Relaxed structures: Pm-3m SrTiO3(100) on Pa-3 MgSe2(100)

5 cells of SrTiO3(100) on 2 of MgSe2(100), with [02-1] along [011]; the film is strained by +4.4% and +4.4% in the plane and −2.1% along its normal. The learned potential PET-MAD placed the film on the substrate, for up to three pairs of terminations. DFT then relaxed up to 6 Å on each side of the interface, with the rest of the substrate held and the rest of the film rigid, and the same atoms of each slab alone.

The interface (24 Mg, 75 O, 48 Se, 25 Sr and 25 Ti atoms), relaxed in r2SCAN+rVV10:
197
Lattice="6.4411 6.4411 0 -6.4411 6.4411 0 0 0 50.4" pbc="T T F"
Se -0.71 0.814 6.661
Se -2.513 4.031 6.657
Se 3.928 4.031 6.657
Se -0.71 7.255 6.661
Mg -0.119 3.251 7.588
Mg -3.104 6.468 7.588
Mg 3.337 6.468 7.588
Mg -0.119 9.692 7.588
Se 2.534 2.607 7.979
Se -5.755 5.831 7.981
Se 0.686 5.831 7.981
Se 2.534 9.049 7.979
Se -0.709 2.509 10.012
Se -2.512 5.727 10.014
Se 3.929 5.727 10.014
Se -0.709 8.95 10.012
Mg 3.185 3.2 10.605
Mg -6.407 6.424 10.608
Mg 0.034 6.424 10.608
Mg 3.185 9.642 10.605
Se 0.686 3.907 11.332
Se -3.907 7.127 11.332
Se 2.534 7.127 11.332
Se 0.686 10.348 11.332
Se -0.686 0.686 13.181
Se -2.534 3.907 13.181
Se 3.907 3.907 13.181
Se -0.686 7.127 13.181
Mg 0 3.22 13.867
Mg -3.22 6.441 13.867
Mg 3.22 6.441 13.867
Mg 0 9.662 13.867
Se 2.534 2.534 14.553
Se -5.755 5.755 14.553
Se 0.686 5.755 14.553
Se 2.534 8.976 14.553
Se -0.686 2.534 16.401
Se -2.534 5.755 16.401
Se 3.907 5.755 16.401
Se -0.686 8.976 16.401
Mg 0 0 17.087
Mg -3.22 3.22 17.087
Mg 3.22 3.22 17.087
Mg 0 6.441 17.087
Se 0.686 3.907 17.774
Se -3.907 7.127 17.774
Se 2.534 7.127 17.774
Se 0.686 10.348 17.774
Se -0.694 0.695 19.64
Se 3.881 3.881 19.637
Se -0.732 7.13 19.568
Se -2.539 3.859 19.686
Mg 0.027 3.19 20.198
Mg 3.201 6.469 20.313
Mg 0.032 9.611 20.322
Mg -3.215 6.409 20.357
Se 0.648 5.7 20.863
Se 0.689 12.167 20.957
Se 2.527 2.53 21.064
Se 2.556 8.961 21.13
Se 3.868 5.726 22.784
Se -0.759 9.017 22.866
Se -2.625 5.67 22.979
Mg -0.09 6.537 23.188
Mg -0.061 12.804 23.394
Mg 3.211 3.294 23.753
Se -0.812 2.397 23.924
Se -4.071 7.169 24.111
Se 0.691 4.295 24.178
Se 2.373 6.885 24.214
Mg 3.152 9.512 24.187
Se 0.654 10.394 24.17
O -2.809 9.852 25.627
O 3.058 9.22 26.169
O -1.921 6.336 26.583
O 4.769 6.456 26.557
O 0.674 7.68 26.618
Ti -0.893 1.8 26.688
Ti 4.331 4.593 26.707
Ti -3.677 6.694 26.689
Ti 1.294 9.384 26.691
O 0.796 1.3 26.805
Ti 0.171 5.51 26.758
O -0.533 3.746 26.905
O -4.429 5.143 26.92
O 1.868 5.176 26.969
O -0.477 10.281 27.064
Sr -2.462 4.236 28.423
O -1.438 1.855 28.486
Sr 1.537 3.132 28.519
O 3.856 4.394 28.515
Sr 2.73 6.939 28.464
O -3.604 7.343 28.479
Sr -1.129 8.161 28.476
O 1.604 9.427 28.529
O -0.11 5.861 28.573
Sr 0.23 12.134 28.601
O -4.357 5.193 30.327
O 0.667 1.265 30.356
Ti -1.137 1.719 30.428
O -0.542 3.829 30.404
Ti 4.076 4.288 30.427
O 1.961 5.107 30.39
Ti 0.161 5.559 30.432
O 4.629 6.394 30.433
Ti -3.623 6.913 30.419
Ti 1.492 9.393 30.44
O -0.554 10.256 30.381
O -1.864 6.435 30.506
O 0.772 7.702 30.466
O -3.098 9.018 30.519
O 3.304 8.961 30.545
O -1.18 1.864 32.332
Sr 1.397 3.153 32.332
Sr -2.468 4.441 32.332
O 3.973 4.441 32.332
O 0.108 5.729 32.332
O -3.756 7.017 32.332
Sr 2.685 7.017 32.332
Sr -1.18 8.306 32.332
O 1.397 9.594 32.332
Sr 0.108 12.17 32.332
O 0.752 1.22 34.242
Ti -1.18 1.864 34.242
O -0.536 3.797 34.242
Ti 3.973 4.441 34.242
O -4.4 5.085 34.242
O 2.041 5.085 34.242
Ti 0.108 5.729 34.242
O -1.824 6.373 34.242
O 4.617 6.373 34.242
Ti -3.756 7.017 34.242
O 0.752 7.661 34.242
O -3.112 8.95 34.242
O 3.329 8.95 34.242
Ti 1.397 9.594 34.242
O -0.536 10.238 34.242
O -1.18 1.864 36.151
Sr 1.397 3.153 36.151
Sr -2.468 4.441 36.151
O 3.973 4.441 36.151
O 0.108 5.729 36.151
O -3.756 7.017 36.151
Sr 2.685 7.017 36.151
Sr -1.18 8.306 36.151
O 1.397 9.594 36.151
Sr 0.108 12.17 36.151
O 0.752 1.22 38.061
Ti -1.18 1.864 38.061
O -0.536 3.797 38.061
Ti 3.973 4.441 38.061
O -4.4 5.085 38.061
O 2.041 5.085 38.061
Ti 0.108 5.729 38.061
O -1.824 6.373 38.061
O 4.617 6.373 38.061
Ti -3.756 7.017 38.061
O 0.752 7.661 38.061
O -3.112 8.95 38.061
O 3.329 8.95 38.061
Ti 1.397 9.594 38.061
O -0.536 10.238 38.061
O -1.232 1.837 39.949
Sr 1.464 3.19 39.876
O 3.921 4.414 39.949
Sr -2.401 4.478 39.876
O 0.057 5.702 39.949
O -3.808 6.99 39.949
Sr 2.752 7.054 39.876
Sr -1.113 8.342 39.876
O 1.345 9.567 39.949
Sr 0.175 12.207 39.876
O 0.738 1.261 41.86
Ti -1.02 1.944 41.915
O -0.513 3.759 41.861
Ti 4.133 4.521 41.915
O -4.378 5.048 41.861
O 2.026 5.125 41.86
Ti 0.268 5.809 41.915
O 4.64 6.336 41.861
O -1.839 6.413 41.86
Ti -3.597 7.097 41.915
O 0.775 7.624 41.861
O -3.089 8.912 41.861
O 3.314 8.99 41.86
Ti 1.556 9.673 41.915
O -0.551 10.278 41.86
Sr 1.569 3.239 43.497
Sr -2.296 4.527 43.497
Sr 2.857 7.104 43.497
Sr -1.007 8.392 43.497
Sr 0.281 12.257 43.497
O -1.278 1.817 43.752
O 3.875 4.394 43.752
O 0.01 5.682 43.752
O -3.854 6.97 43.752
O 1.299 9.547 43.752

The strained slab of Pm-3m SrTiO3(100) alone (75 O, 25 Sr and 25 Ti atoms), relaxed in r2SCAN+rVV10:
125
Lattice="6.4411 6.4411 0 -6.4411 6.4411 0 0 0 30.24" pbc="T T F"
O 0.856 1.212 6.575
Ti -1.347 1.78 6.641
O -0.48 3.884 6.575
Ti 3.805 4.357 6.641
O 2.144 5.077 6.575
O -4.344 5.172 6.575
Ti -0.059 5.645 6.641
O -1.72 6.365 6.575
O 4.673 6.46 6.575
Ti -3.924 6.933 6.641
O 0.809 7.748 6.575
O 3.433 8.942 6.575
O -3.056 9.036 6.575
Ti 1.229 9.509 6.641
O -0.432 10.23 6.575
Sr 1.276 3.094 8.308
Sr -2.589 4.382 8.308
Sr 2.564 6.959 8.308
Sr -1.3 8.247 8.308
Sr -0.012 12.112 8.308
O -1.093 1.905 8.439
O 4.059 4.482 8.439
O 0.195 5.77 8.439
O -3.67 7.058 8.439
O 1.483 9.635 8.439
O 0.812 1.208 10.348
O -0.509 3.85 10.348
O -4.373 5.138 10.348
O 2.1 5.072 10.348
O -1.764 6.361 10.348
O 4.644 6.426 10.348
O 0.78 7.715 10.348
O 3.389 8.937 10.348
O -3.085 9.003 10.348
O -0.476 10.225 10.348
Ti -1.349 1.779 10.359
Ti 3.804 4.356 10.359
Ti -0.061 5.644 10.359
Ti -3.925 6.932 10.359
Ti 1.227 9.508 10.359
O -1.178 1.864 12.25
Sr 1.398 3.152 12.25
Sr -2.466 4.441 12.25
O 3.975 4.441 12.25
O 0.11 5.729 12.25
O -3.755 7.017 12.25
Sr 2.687 7.017 12.25
Sr -1.178 8.305 12.25
O 1.398 9.594 12.25
Sr 0.11 12.17 12.25
O 0.754 1.22 14.16
Ti -1.178 1.864 14.16
O -0.534 3.796 14.16
Ti 3.975 4.441 14.16
O -4.399 5.085 14.16
O 2.042 5.085 14.16
Ti 0.11 5.729 14.16
O -1.822 6.373 14.16
O 4.619 6.373 14.16
Ti -3.755 7.017 14.16
O 0.754 7.661 14.16
O -3.111 8.949 14.16
O 3.331 8.949 14.16
Ti 1.398 9.594 14.16
O -0.534 10.238 14.16
O -1.178 1.864 16.069
Sr 1.398 3.152 16.069
Sr -2.466 4.441 16.069
O 3.975 4.441 16.069
O 0.11 5.729 16.069
O -3.755 7.017 16.069
Sr 2.687 7.017 16.069
Sr -1.178 8.305 16.069
O 1.398 9.594 16.069
Sr 0.11 12.17 16.069
O 0.754 1.22 17.979
Ti -1.178 1.864 17.979
O -0.534 3.796 17.979
Ti 3.975 4.441 17.979
O -4.399 5.085 17.979
O 2.042 5.085 17.979
Ti 0.11 5.729 17.979
O -1.822 6.373 17.979
O 4.619 6.373 17.979
Ti -3.755 7.017 17.979
O 0.754 7.661 17.979
O -3.111 8.949 17.979
O 3.331 8.949 17.979
Ti 1.398 9.594 17.979
O -0.534 10.238 17.979
Sr 1.465 3.189 19.794
Sr -2.399 4.478 19.794
Sr 2.754 7.054 19.794
Sr -1.111 8.342 19.794
Sr 0.177 12.207 19.794
O -1.23 1.837 19.867
O 3.923 4.414 19.867
O 0.058 5.702 19.867
O -3.806 6.99 19.867
O 1.347 9.566 19.867
O 0.739 1.26 21.777
Ti -1.018 1.944 21.833
O -0.511 3.759 21.779
Ti 4.134 4.52 21.833
O -4.376 5.047 21.779
O 2.028 5.125 21.777
Ti 0.27 5.808 21.833
O 4.642 6.335 21.779
O -1.837 6.413 21.777
Ti -3.595 7.097 21.833
O 0.777 7.624 21.779
O -3.088 8.912 21.779
O 3.316 8.99 21.777
Ti 1.558 9.673 21.833
O -0.549 10.278 21.777
Sr 1.571 3.239 23.415
Sr -2.294 4.527 23.415
Sr 2.859 7.104 23.415
Sr -1.006 8.392 23.415
Sr 0.283 12.257 23.415
O -1.276 1.817 23.67
O 3.877 4.394 23.67
O 0.012 5.682 23.67
O -3.853 6.97 23.67
O 1.3 9.546 23.67

The interface (24 Mg, 75 O, 48 Se, 25 Sr and 25 Ti atoms), relaxed in r2SCAN+rVV10:
197
Lattice="6.4411 6.4411 0 -6.4411 6.4411 0 0 0 50.4" pbc="T T F"
Se -0.71 0.814 6.535
Se -2.513 4.031 6.531
Se 3.928 4.031 6.531
Se -0.71 7.255 6.535
Mg -0.119 3.251 7.462
Mg -3.104 6.468 7.461
Mg 3.337 6.468 7.461
Mg -0.119 9.692 7.462
Se 2.534 2.607 7.852
Se -5.755 5.831 7.855
Se 0.686 5.831 7.855
Se 2.534 9.049 7.852
Se -0.709 2.509 9.886
Se -2.512 5.727 9.887
Se 3.929 5.727 9.887
Se -0.709 8.95 9.886
Mg 3.185 3.2 10.478
Mg -6.407 6.424 10.482
Mg 0.034 6.424 10.482
Mg 3.185 9.642 10.478
Se 0.686 3.907 11.206
Se -3.907 7.127 11.206
Se 2.534 7.127 11.206
Se 0.686 10.348 11.206
Se -0.686 0.686 13.055
Se -2.534 3.907 13.055
Se 3.907 3.907 13.055
Se -0.686 7.127 13.055
Mg 0 3.22 13.741
Mg -3.22 6.441 13.741
Mg 3.22 6.441 13.741
Mg 0 9.662 13.741
Se 2.534 2.534 14.427
Se -5.755 5.755 14.427
Se 0.686 5.755 14.427
Se 2.534 8.976 14.427
Se -0.686 2.534 16.275
Se -2.534 5.755 16.275
Se 3.907 5.755 16.275
Se -0.686 8.976 16.275
Mg 0 0 16.961
Mg -3.22 3.22 16.961
Mg 3.22 3.22 16.961
Mg 0 6.441 16.961
Se 0.686 3.907 17.647
Se -3.907 7.127 17.647
Se 2.534 7.127 17.647
Se 0.686 10.348 17.647
Se -0.661 7.182 19.433
Se -0.684 0.733 19.52
Se -2.507 3.942 19.488
Se 3.897 3.974 19.464
Mg -3.145 6.483 20.167
Mg -0.038 3.242 20.262
Mg 3.249 6.476 20.259
Mg -0.076 9.674 20.296
Se 2.507 2.553 20.758
Se -5.696 5.783 20.815
Se 0.672 5.806 20.844
Se 2.529 9.043 20.855
Se -2.513 5.902 22.8
Se 4.003 5.966 22.945
Se -0.572 9.311 22.883
Se -0.673 2.637 23.038
Mg 3.305 3.345 23.094
Mg 0.03 6.806 23.166
Mg -3.406 3.429 23.272
Mg -6.188 6.473 23.282
Se 0.868 4.259 23.881
Se 2.459 7.381 24.124
Se -3.8 7.453 24.08
Se 1.038 10.856 24.937
O -4.569 5.197 26.455
O -1.171 3.745 26.722
O 4.232 6.357 26.715
O 0.053 7.494 26.668
O -3.545 9.079 26.699
Sr -2.418 6.625 26.833
Sr 0.06 1.461 26.881
Sr 1.368 5.302 26.86
Sr 2.857 9.127 26.911
Sr -1.337 10.385 26.86
O 0.843 9.669 28.379
Ti 2.67 2.742 28.523
Ti -1.176 4.032 28.541
Ti 3.977 6.566 28.511
O -4.342 7.052 28.505
O 2.17 7.127 28.505
Ti 0.125 7.899 28.462
O -0.338 12.193 28.494
O -1.748 1.885 28.622
O 0.854 3.222 28.552
O -3.012 4.521 28.629
O 3.346 4.523 28.635
Ti -4.999 5.278 28.581
O -0.47 5.76 28.636
O -1.685 8.421 28.613
O -4.966 5.116 30.434
Sr 0.141 1.387 30.54
O -1.066 3.803 30.495
Sr 1.445 5.239 30.533
O 4.123 6.399 30.48
Sr -2.371 6.55 30.52
O 0.256 7.743 30.46
O -3.658 8.956 30.478
Sr 2.771 9.055 30.545
Sr -1.15 10.365 30.534
O -1.731 1.947 32.366
O 0.846 3.235 32.366
Ti -1.086 3.88 32.366
O -3.019 4.524 32.366
O 3.422 4.524 32.366
Ti -4.951 5.168 32.366
O -0.442 5.812 32.366
Ti 4.066 6.456 32.366
O -4.307 7.1 32.366
O 2.134 7.1 32.366
Ti 0.202 7.744 32.366
O -1.731 8.388 32.366
Ti -3.663 9.032 32.366
O 0.846 9.677 32.366
O -0.442 12.253 32.366
Sr 0.202 1.303 34.275
O -1.086 3.88 34.275
O -4.951 5.168 34.275
Sr 1.49 5.168 34.275
Sr -2.375 6.456 34.275
O 4.066 6.456 34.275
O 0.202 7.744 34.275
O -3.663 9.032 34.275
Sr 2.778 9.032 34.275
Sr -1.086 10.321 34.275
O -1.731 1.947 36.185
O 0.846 3.235 36.185
Ti -1.086 3.88 36.185
O -3.019 4.524 36.185
O 3.422 4.524 36.185
Ti -4.951 5.168 36.185
O -0.442 5.812 36.185
Ti 4.066 6.456 36.185
O -4.307 7.1 36.185
O 2.134 7.1 36.185
Ti 0.202 7.744 36.185
O -1.731 8.388 36.185
Ti -3.663 9.032 36.185
O 0.846 9.677 36.185
O -0.442 12.253 36.185
Sr 0.202 1.303 38.094
O -1.086 3.88 38.094
O -4.951 5.168 38.094
Sr 1.49 5.168 38.094
Sr -2.375 6.456 38.094
O 4.066 6.456 38.094
O 0.202 7.744 38.094
O -3.663 9.032 38.094
Sr 2.778 9.032 38.094
Sr -1.086 10.321 38.094
O -1.702 1.998 39.992
O 0.909 3.219 39.997
Ti -1.257 3.811 39.981
O -2.956 4.507 39.997
O 3.451 4.574 39.992
O -0.414 5.862 39.992
Ti 3.896 6.387 39.981
O 2.197 7.083 39.997
O -4.278 7.151 39.992
Ti 0.032 7.675 39.981
O -1.668 8.372 39.997
Ti -3.833 8.963 39.981
O 0.875 9.727 39.992
Ti 1.32 11.54 39.981
O -0.38 12.236 39.997
O -1.012 3.862 41.906
O -4.877 5.15 41.906
O 4.141 6.438 41.906
O 0.276 7.727 41.906
O -3.588 9.015 41.906
Sr 0.083 1.367 42.041
Sr 1.371 5.232 42.041
Sr -2.494 6.52 42.041
Sr 2.659 9.097 42.041
Sr -1.206 10.385 42.041
Ti 2.681 2.759 43.707
Ti -1.184 4.047 43.707
Ti -5.048 5.335 43.707
Ti 3.969 6.623 43.707
Ti 0.105 7.911 43.707
O -1.747 1.863 43.794
O 0.927 3.182 43.765
O 3.406 4.439 43.794
O -2.938 4.47 43.765
O -0.458 5.727 43.794
O -4.323 7.015 43.794
O 2.215 7.047 43.765
O -1.65 8.335 43.765
O 0.83 9.592 43.794
O -0.362 12.2 43.765

The strained slab of Pm-3m SrTiO3(100) alone (75 O, 25 Sr and 25 Ti atoms), relaxed in r2SCAN+rVV10:
125
Lattice="6.4411 6.4411 0 -6.4411 6.4411 0 0 0 30.24" pbc="T T F"
O -0.951 4.085 6.554
O -4.816 5.373 6.554
O 4.202 6.661 6.554
O 0.338 7.95 6.554
O -3.527 9.238 6.554
Sr 0.069 1.39 6.813
Sr 1.357 5.255 6.813
Sr -2.507 6.543 6.813
Sr 2.645 9.119 6.813
Sr -1.219 10.407 6.813
Ti 2.66 2.679 8.397
Ti -1.204 3.968 8.397
Ti -5.069 5.256 8.397
Ti 3.949 6.544 8.397
Ti 0.084 7.832 8.397
O -1.715 2.146 8.452
O 0.9 3.362 8.452
O -2.964 4.65 8.452
O 3.438 4.722 8.452
O -0.426 6.011 8.452
O 2.189 7.227 8.452
O -4.291 7.299 8.452
O -1.676 8.515 8.452
O 0.862 9.875 8.452
O -0.388 12.379 8.452
Sr 0.174 1.434 10.438
O -0.998 4.066 10.358
Sr 1.463 5.299 10.438
O -4.863 5.354 10.358
Sr -2.402 6.587 10.438
O 4.154 6.642 10.358
O 0.29 7.93 10.358
O -3.575 9.219 10.358
Sr 2.751 9.163 10.438
Sr -1.114 10.452 10.438
O -1.69 2.11 12.251
O 0.886 3.398 12.251
Ti -1.046 4.043 12.251
O -2.978 4.687 12.251
O 3.463 4.687 12.251
Ti -4.911 5.331 12.251
O -0.402 5.975 12.251
Ti 4.107 6.619 12.251
O -4.266 7.263 12.251
O 2.175 7.263 12.251
Ti 0.242 7.907 12.251
O -1.69 8.551 12.251
Ti -3.622 9.195 12.251
O 0.886 9.839 12.251
O -0.402 12.416 12.251
Sr 0.242 1.466 14.161
O -1.046 4.043 14.161
O -4.911 5.331 14.161
Sr 1.531 5.331 14.161
Sr -2.334 6.619 14.161
O 4.107 6.619 14.161
O 0.242 7.907 14.161
O -3.622 9.195 14.161
Sr 2.819 9.195 14.161
Sr -1.046 10.484 14.161
O -1.69 2.11 16.07
O 0.886 3.398 16.07
Ti -1.046 4.043 16.07
O -2.978 4.687 16.07
O 3.463 4.687 16.07
Ti -4.911 5.331 16.07
O -0.402 5.975 16.07
Ti 4.107 6.619 16.07
O -4.266 7.263 16.07
O 2.175 7.263 16.07
Ti 0.242 7.907 16.07
O -1.69 8.551 16.07
Ti -3.622 9.195 16.07
O 0.886 9.839 16.07
O -0.402 12.416 16.07
Sr 0.242 1.466 17.98
O -1.046 4.043 17.98
O -4.911 5.331 17.98
Sr 1.531 5.331 17.98
Sr -2.334 6.619 17.98
O 4.107 6.619 17.98
O 0.242 7.907 17.98
O -3.622 9.195 17.98
Sr 2.819 9.195 17.98
Sr -1.046 10.484 17.98
O -1.661 2.161 19.877
Ti 2.648 2.685 19.867
O 0.949 3.382 19.883
Ti -1.216 3.974 19.867
O -2.916 4.67 19.883
O 3.491 4.737 19.877
Ti -5.081 5.262 19.867
O -0.373 6.025 19.877
Ti 3.937 6.55 19.867
O 2.237 7.247 19.883
O -4.238 7.314 19.877
Ti 0.072 7.838 19.867
O -1.627 8.535 19.883
O 0.915 9.89 19.877
O -0.339 12.399 19.883
O -0.971 4.025 21.792
O -4.836 5.313 21.792
O 4.181 6.601 21.792
O 0.317 7.89 21.792
O -3.548 9.178 21.792
Sr 0.123 1.53 21.926
Sr 1.411 5.395 21.926
Sr -2.453 6.683 21.926
Sr 2.7 9.26 21.926
Sr -1.165 10.548 21.926
Ti 2.722 2.922 23.592
Ti -1.143 4.21 23.592
Ti -5.008 5.498 23.592
Ti 4.01 6.786 23.592
Ti 0.145 8.074 23.592
O -1.706 2.026 23.68
O 0.967 3.345 23.65
O -2.898 4.633 23.65
O 3.447 4.602 23.68
O -0.418 5.89 23.68
O -4.282 7.178 23.68
O 2.255 7.21 23.65
O -1.609 8.498 23.65
O 0.87 9.755 23.68
O -0.321 12.363 23.65
